Relaxed structures: Fm-3m Ir(110) on R-3m YOF(01-12)

5 cells of Ir(110) on 2 of YOF(01-12), with [001] along [2-1-10]; the film is strained by −1.2% and −1.9% in the plane and +1.1% along its normal. The learned potential PET-MAD placed the film on the substrate, for up to three pairs of terminations. DFT then relaxed up to 6 Å on each side of the interface, with the rest of the substrate held and the rest of the film rigid, and the same atoms of each slab alone.

The interface (F24Ir45O24Y24), relaxed in r2SCAN+rVV10:
117
Lattice="3.786 0 0 0 13.2939 0 0 0 43.2" pbc="T T F"
F 1.893 1.251 6.596
F 1.893 7.898 6.596
O 0.002 4.604 6.737
O 0.002 11.251 6.737
Y 0.003 2.542 7.484
Y 1.894 5.513 7.499
Y 0.003 9.189 7.484
Y 1.894 12.16 7.499
F 0 0.275 8.214
F 0 6.922 8.214
O 1.895 3.366 8.324
O 1.895 10.013 8.324
F 0.003 2.275 9.837
O 1.894 5.735 9.753
F 0.003 8.922 9.837
O 1.894 12.382 9.753
Y 1.893 3.607 10.541
Y 1.893 10.254 10.541
Y 0 6.623 10.615
Y 0 13.269 10.615
F 1.894 1.315 11.31
F 1.894 7.962 11.31
O 0 4.492 11.387
O 0 11.139 11.387
O 0 0.181 12.884
F 1.893 3.334 12.943
O 0 6.828 12.884
F 1.893 9.981 12.943
Y 0 4.681 13.632
Y 0 11.328 13.632
Y 1.893 1.065 13.734
Y 1.893 7.712 13.734
F 0 2.412 14.422
F 0 9.059 14.422
O 1.893 5.566 14.481
O 1.893 12.212 14.481
O 1.893 1.259 15.98
F 0 4.412 16.04
O 1.893 7.906 15.98
F 0 11.059 16.04
Y 1.893 5.76 16.728
Y 1.893 12.406 16.728
Y 0 2.143 16.83
Y 0 8.79 16.83
F 1.893 3.491 17.518
F 1.893 10.137 17.518
O 0 6.644 17.577
O 0 13.291 17.577
O 0 2.347 19.086
F 1.893 5.479 19.139
O 0 8.991 19.084
F 1.893 12.108 19.149
Y 3.786 0.188 19.815
Y 0 6.849 19.833
Y 1.893 3.212 19.933
Y 1.893 9.835 19.956
O 1.893 1.048 20.655
F 0 4.624 20.671
O 1.893 7.716 20.681
F 0 11.187 20.667
O 1.893 3.325 22.145
F 0 13.236 22.189
F 3.785 6.806 22.254
O 1.893 9.974 22.252
Y 1.892 1.232 22.919
Y 3.785 4.29 22.997
Y 1.892 7.861 23.009
Y 3.785 11.02 23.016
F 1.893 5.599 23.32
F 1.893 12.284 23.503
O 3.785 2.148 23.716
O 3.785 8.778 24.089
Ir 0.001 2.12 25.769
Ir 0.001 7.433 25.79
Ir 0 10.075 25.794
Ir 0 4.817 25.867
Ir 0 12.73 25.852
Ir 1.893 0.786 27.078
Ir 1.893 3.455 27.089
Ir 1.893 6.109 27.096
Ir 1.893 11.414 27.086
Ir 1.893 8.761 27.151
Ir 0 2.114 28.452
Ir 0 4.767 28.534
Ir 0 7.428 28.475
Ir 0 10.096 28.48
Ir 0 12.752 28.505
Ir 1.893 0.791 29.856
Ir 1.893 3.438 29.859
Ir 1.893 6.108 29.86
Ir 1.893 8.762 29.868
Ir 1.893 11.419 29.86
Ir 0 2.114 31.231
Ir 0 4.773 31.231
Ir 0 7.431 31.231
Ir 0 10.09 31.231
Ir 0 12.749 31.231
Ir 1.894 0.785 32.559
Ir 1.894 3.443 32.559
Ir 1.894 6.102 32.559
Ir 1.894 8.761 32.559
Ir 1.894 11.42 32.559
Ir 0.002 2.113 33.948
Ir 0.002 4.771 33.948
Ir 0.002 7.43 33.948
Ir 0.002 10.089 33.948
Ir 0.002 12.748 33.948
Ir 1.897 0.784 35.352
Ir 1.897 3.443 35.352
Ir 1.897 6.101 35.352
Ir 1.897 8.76 35.352
Ir 1.897 11.419 35.352
Ir 0.005 2.113 36.578
Ir 0.005 4.772 36.578
Ir 0.005 7.43 36.578
Ir 0.005 10.089 36.578
Ir 0.005 12.748 36.578

The strained slab of Fm-3m Ir(110) alone (Ir45), relaxed in r2SCAN+rVV10:
45
Lattice="3.786 0 0 0 13.2939 0 0 0 24" pbc="T T F"
Ir 3.785 2.082 6.642
Ir 3.785 4.741 6.642
Ir 3.785 7.4 6.642
Ir 3.785 10.059 6.642
Ir 3.785 12.717 6.642
Ir 1.892 0.753 7.88
Ir 1.892 3.412 7.88
Ir 1.892 6.071 7.88
Ir 1.892 8.729 7.88
Ir 1.892 11.388 7.88
Ir 3.784 2.083 9.288
Ir 3.784 4.742 9.288
Ir 3.784 7.4 9.288
Ir 3.784 10.059 9.288
Ir 3.784 12.718 9.288
Ir 1.891 0.753 10.646
Ir 1.891 3.412 10.646
Ir 1.891 6.071 10.647
Ir 1.891 8.73 10.646
Ir 1.891 11.388 10.647
Ir 3.784 2.083 12.009
Ir 3.784 4.742 12.009
Ir 3.784 7.401 12.009
Ir 3.784 10.059 12.009
Ir 3.784 12.718 12.009
Ir 1.891 0.754 13.337
Ir 1.891 3.412 13.337
Ir 1.891 6.071 13.337
Ir 1.891 8.73 13.337
Ir 1.891 11.389 13.337
Ir 3.785 2.082 14.726
Ir 3.785 4.741 14.726
Ir 3.785 7.4 14.726
Ir 3.785 10.058 14.726
Ir 3.785 12.717 14.726
Ir 1.894 0.753 16.13
Ir 1.894 3.412 16.13
Ir 1.894 6.071 16.13
Ir 1.894 8.729 16.13
Ir 1.894 11.388 16.13
Ir 0.002 2.082 17.356
Ir 0.002 4.741 17.356
Ir 0.002 7.4 17.356
Ir 0.002 10.058 17.356
Ir 0.002 12.717 17.356
